Relaxed structures: P41212 TeO2(100) on Fm-3m MgSe(100)

3 cells of TeO2(100) on 7 of MgSe(100), with [011] along [01-3]; the film is strained by +0.2% and −4.7% in the plane and +2.8% along its normal. The learned potential PET-MAD placed the film on the substrate, for up to three pairs of terminations. DFT then relaxed up to 6 Å on each side of the interface, with the rest of the substrate held and the rest of the film rigid, and the same atoms of each slab alone.

The interface (49 Mg, 96 O, 49 Se and 48 Te atoms), relaxed in r2SCAN+rVV10:
242
Lattice="3.8544 7.7089 0 -11.5633 3.8544 0 0 0 51.84" pbc="T T F"
Se -1.921 1.92 6.726
Se -9.63 5.774 6.726
Se -5.775 5.774 6.726
Se -1.921 5.774 6.726
Se 1.934 5.774 6.726
Se -5.775 9.629 6.726
Se -1.921 9.629 6.726
Mg -7.703 3.851 6.939
Mg -3.849 3.851 6.939
Mg 0.005 3.851 6.939
Mg -7.703 7.705 6.939
Mg -3.849 7.705 6.939
Mg 0.005 7.705 6.939
Mg -7.703 11.559 6.939
Mg -5.781 1.928 9.463
Mg -1.926 1.928 9.463
Mg -9.635 5.783 9.463
Mg -5.781 5.783 9.463
Mg -1.926 5.783 9.463
Mg 1.928 5.783 9.463
Mg -5.781 9.637 9.463
Se -7.71 3.852 9.57
Se -3.856 3.852 9.57
Se -0.002 3.852 9.57
Se -7.71 7.706 9.57
Se -3.856 7.706 9.57
Se -0.002 7.706 9.57
Se 3.853 7.706 9.57
Mg 0 0 12.258
Se -5.782 1.927 12.258
Se -1.927 1.927 12.258
Mg -7.709 3.854 12.258
Mg -3.854 3.854 12.258
Mg 0 3.854 12.258
Se -9.636 5.782 12.258
Se -5.782 5.782 12.258
Se -1.927 5.782 12.258
Se 1.927 5.782 12.258
Mg -7.709 7.709 12.258
Mg -3.854 7.709 12.258
Mg 0 7.709 12.258
Se -5.782 9.636 12.258
Se 0 0 14.983
Mg -5.782 1.927 14.983
Mg -1.927 1.927 14.983
Se -7.709 3.854 14.983
Se -3.854 3.854 14.983
Se 0 3.854 14.983
Mg -9.636 5.782 14.983
Mg -5.782 5.782 14.983
Mg -1.927 5.782 14.983
Mg 1.927 5.782 14.983
Se -7.709 7.709 14.983
Se -3.854 7.709 14.983
Se 0 7.709 14.983
Mg -5.782 9.636 14.983
Mg 0 0 17.709
Se -5.782 1.927 17.709
Se -1.927 1.927 17.709
Mg -7.709 3.854 17.709
Mg -3.854 3.854 17.709
Mg 0 3.854 17.709
Se -9.636 5.782 17.709
Se -5.782 5.782 17.709
Se -1.927 5.782 17.709
Se 1.927 5.782 17.709
Mg -7.709 7.709 17.709
Mg -3.854 7.709 17.709
Mg 0 7.709 17.709
Se -5.782 9.636 17.709
Se 0.026 7.721 20.347
Se -3.841 3.844 20.395
Se -0.006 3.882 20.436
Se -7.695 7.682 20.362
Se -7.715 11.548 20.445
Mg -5.804 1.936 20.468
Mg -1.857 1.962 20.512
Se -7.722 3.863 20.519
Mg -5.765 5.745 20.487
Mg 1.92 5.739 20.462
Mg -9.698 5.813 20.459
Mg -1.891 5.768 20.484
Se -3.837 7.693 20.453
Mg -5.766 9.637 20.515
Mg -7.634 7.662 22.901
Mg 0.058 7.673 22.858
Mg -3.787 3.851 22.975
Mg -11.555 3.866 23.12
Mg -3.868 7.734 23.137
Se 1.987 5.817 23.248
Se -9.729 5.88 23.197
Se -5.845 9.565 23.248
Se -1.848 9.587 23.215
Se -1.961 1.909 23.294
Mg -7.953 3.888 23.257
Se -5.718 5.762 23.256
Se -1.919 5.818 23.291
Mg -0.16 3.878 23.766
O -7.836 3.979 25.223
O 0.518 4.155 25.688
Te -9.195 7.759 25.787
Te -6.153 3.838 25.919
Te -0.542 7.871 25.877
O -2.305 8.313 26.259
O 0.29 0.742 26.718
O -3.439 1.566 26.66
O -5.992 5.52 26.734
O -2.302 4.625 26.784
O -8.568 9.256 26.762
O -4.924 8.518 27.088
O -9.245 6.59 27.319
O -0.226 6.635 27.323
O -6.754 2.955 27.563
Te -9.902 4.789 27.88
Te -0.873 4.832 27.869
Te -3.391 8.816 28.031
Te -3.692 2.949 28.227
Te 2.671 6.798 28.178
Te -6.268 6.858 28.219
O -1.881 2.709 28.742
O -4.502 6.467 28.832
O -7.087 10.525 28.792
O -4.501 1.556 29.204
O 1.864 5.462 29.248
O 0.7 1.973 29.298
O -7.154 5.521 29.297
O -1.873 5.852 29.298
O -4.478 9.949 29.445
O -3.951 4.027 30.036
O 2.395 7.935 30.046
O -6.523 8.004 30.028
Te -0.814 1.909 30.5
Te -3.414 5.776 30.459
Te -5.966 9.702 30.573
Te -6.729 4.08 30.652
Te -9.261 7.895 30.688
Te -0.269 7.873 30.705
O -8.536 4.347 31.226
O 0.482 4.311 31.196
O -2.087 8.179 31.195
O -3.211 1.468 31.727
O -5.78 5.322 31.727
O -8.35 9.177 31.727
O 0.442 0.964 31.876
O -2.128 4.818 31.876
O -4.698 8.673 31.876
O -6.492 2.898 32.471
O -9.061 6.752 32.471
O -0.068 6.752 32.471
Te -9.553 4.977 32.916
Te -0.559 4.977 32.916
Te -3.129 8.832 32.916
Te -3.697 2.973 33.179
Te -6.266 6.827 33.179
Te 2.727 6.827 33.179
O -1.877 2.636 33.676
O -4.447 6.49 33.676
O -7.016 10.345 33.676
O -4.604 1.665 34.177
O -7.174 5.52 34.177
O 1.82 5.52 34.177
O 0.733 2.171 34.329
O -1.836 6.026 34.329
O -4.406 9.88 34.329
O -3.904 4.096 34.919
O -6.473 7.951 34.919
O 2.52 7.951 34.919
Te -0.829 2.01 35.374
Te -3.399 5.864 35.374
Te -5.968 9.719 35.374
Te -6.689 4.015 35.635
Te -9.259 7.869 35.635
Te -0.265 7.869 35.635
O -8.512 4.375 36.121
O 0.482 4.375 36.121
O -2.088 8.229 36.121
O -3.211 1.468 36.635
O -5.78 5.322 36.635
O -8.35 9.177 36.635
O 0.442 0.964 36.785
O -2.128 4.818 36.785
O -4.698 8.673 36.785
O -6.492 2.898 37.38
O -9.061 6.752 37.38
O -0.068 6.752 37.38
Te -9.553 4.977 37.824
Te -0.559 4.977 37.824
Te -3.129 8.832 37.824
Te -3.697 2.973 38.088
Te -6.266 6.827 38.088
Te 2.727 6.827 38.088
O -1.877 2.636 38.585
O -4.447 6.49 38.585
O -7.016 10.345 38.585
O -4.604 1.665 39.086
O -7.174 5.52 39.086
O 1.82 5.52 39.086
O 0.733 2.171 39.238
O -1.836 6.026 39.238
O -4.406 9.88 39.238
O -3.915 4.072 39.869
O -6.485 7.926 39.869
O 2.509 7.926 39.869
Te -0.774 1.962 40.359
Te -3.343 5.816 40.359
Te -5.913 9.671 40.359
Te -6.706 4.039 40.519
Te -9.275 7.893 40.519
Te -0.282 7.893 40.519
O -8.506 4.307 41.101
O 0.488 4.307 41.101
O -2.082 8.161 41.101
O -3.306 1.572 41.495
O -5.876 5.427 41.495
O -8.446 9.281 41.495
O 0.495 1.021 41.742
O -2.075 4.875 41.742
O -4.644 8.73 41.742
O -6.382 2.921 42.284
O -8.951 6.776 42.284
O 0.042 6.776 42.284
Te -9.473 5.037 42.812
Te -0.48 5.037 42.812
Te -3.049 8.892 42.812
Te -3.791 2.8 43.099
Te -6.361 6.654 43.099
Te 2.633 6.654 43.099
O -1.901 2.225 43.497
O -4.471 6.08 43.497
O -7.041 9.934 43.497
O -7.325 5.364 43.961
O 1.669 5.364 43.961
O -0.901 9.218 43.961
O 0.806 2.216 44.33
O -1.764 6.07 44.33
O -4.334 9.925 44.33
O -3.506 3.879 45.009
O -6.076 7.733 45.009
O 2.917 7.733 45.009
Te -0.866 1.894 45.084
Te -3.436 5.749 45.084
Te -6.005 9.603 45.084

The strained slab of P41212 TeO2(100) alone (96 O and 48 Te atoms), relaxed in r2SCAN+rVV10:
144
Lattice="3.8544 7.7089 0 -11.5633 3.8544 0 0 0 33.6" pbc="T T F"
Te -6.825 3.957 7.257
Te -9.394 7.811 7.257
Te -0.401 7.811 7.257
O -8.569 4.565 7.452
O 0.425 4.565 7.452
O -2.145 8.419 7.452
O -3.269 1.539 7.882
O -5.839 5.393 7.882
O -8.408 9.248 7.882
O 0.328 0.865 8.27
O -2.242 4.719 8.269
O -4.811 8.574 8.27
O -6.662 2.936 8.857
O -9.232 6.79 8.857
O -0.238 6.79 8.857
Te -9.733 4.9 9.271
Te -0.739 4.9 9.27
Te -3.308 8.754 9.271
Te -3.616 3.003 9.494
Te -6.185 6.857 9.494
Te 2.808 6.857 9.494
O -1.838 2.675 10.054
O -4.407 6.53 10.054
O -6.977 10.384 10.054
O -4.473 1.614 10.48
O -7.042 5.468 10.48
O 1.952 5.468 10.48
O 0.744 2.142 10.716
O -1.826 5.997 10.716
O -4.396 9.851 10.716
O -3.9 4.084 11.261
O -6.469 7.939 11.261
O 2.524 7.939 11.261
Te -0.795 1.962 11.79
Te -3.365 5.817 11.79
Te -5.934 9.671 11.79
Te -6.688 4.044 11.962
Te -9.257 7.899 11.962
Te -0.263 7.899 11.962
O -8.501 4.352 12.474
O 0.493 4.352 12.474
O -2.076 8.206 12.474
O -3.201 1.465 13.011
O -5.771 5.32 13.011
O -8.341 9.174 13.011
O 0.451 0.962 13.16
O -2.119 4.816 13.16
O -4.688 8.67 13.16
O -6.482 2.895 13.755
O -9.052 6.75 13.755
O -0.058 6.75 13.755
Te -9.544 4.975 14.2
Te -0.55 4.975 14.2
Te -3.119 8.829 14.2
Te -3.687 2.971 14.463
Te -6.257 6.825 14.463
Te 2.737 6.825 14.463
O -1.868 2.634 14.96
O -4.438 6.488 14.96
O -7.007 10.342 14.96
O -4.595 1.663 15.461
O -7.164 5.517 15.461
O 1.829 5.517 15.461
O 0.743 2.169 15.613
O -1.827 6.023 15.613
O -4.397 9.878 15.613
O -3.894 4.094 16.204
O -6.464 7.948 16.204
O 2.53 7.948 16.204
Te -0.82 2.007 16.658
Te -3.389 5.862 16.658
Te -5.959 9.716 16.658
Te -6.68 4.012 16.919
Te -9.25 7.867 16.919
Te -0.256 7.867 16.919
O -8.502 4.372 17.405
O 0.491 4.372 17.405
O -2.078 8.227 17.405
O -3.201 1.465 17.919
O -5.771 5.32 17.919
O -8.341 9.174 17.919
O 0.451 0.962 18.069
O -2.119 4.816 18.069
O -4.688 8.67 18.069
O -6.482 2.895 18.664
O -9.052 6.75 18.664
O -0.058 6.75 18.664
Te -9.544 4.975 19.108
Te -0.55 4.975 19.108
Te -3.119 8.829 19.108
Te -3.687 2.971 19.372
Te -6.257 6.825 19.372
Te 2.737 6.825 19.372
O -1.868 2.634 19.869
O -4.438 6.488 19.869
O -7.007 10.342 19.869
O -4.595 1.663 20.37
O -7.164 5.517 20.37
O 1.829 5.517 20.37
O 0.743 2.169 20.522
O -1.827 6.023 20.522
O -4.397 9.878 20.522
O -3.906 4.07 21.153
O -6.475 7.924 21.153
O 2.518 7.924 21.153
Te -0.764 1.96 21.643
Te -3.334 5.814 21.643
Te -5.903 9.668 21.643
Te -6.696 4.037 21.803
Te -9.266 7.891 21.803
Te -0.272 7.891 21.803
O -8.496 4.305 22.385
O 0.497 4.305 22.385
O -2.072 8.159 22.385
O -3.297 1.57 22.779
O -5.867 5.424 22.779
O -8.436 9.279 22.779
O 0.504 1.019 23.026
O -2.066 4.873 23.026
O -4.635 8.727 23.026
O -6.372 2.919 23.568
O -8.942 6.773 23.568
O 0.052 6.773 23.568
Te -9.464 5.035 24.096
Te -0.47 5.035 24.096
Te -3.04 8.889 24.096
Te -3.782 2.798 24.383
Te -6.351 6.652 24.383
Te 2.642 6.652 24.383
O -1.892 2.223 24.781
O -4.462 6.077 24.781
O -7.031 9.932 24.781
O -7.315 5.361 25.245
O 1.678 5.361 25.245
O -0.891 9.216 25.245
O 0.815 2.214 25.614
O -1.755 6.068 25.614
O -4.324 9.923 25.614
O -3.497 3.876 26.293
O -6.067 7.731 26.293
O 2.927 7.731 26.293
Te -0.857 1.892 26.368
Te -3.426 5.747 26.368
Te -5.996 9.601 26.368
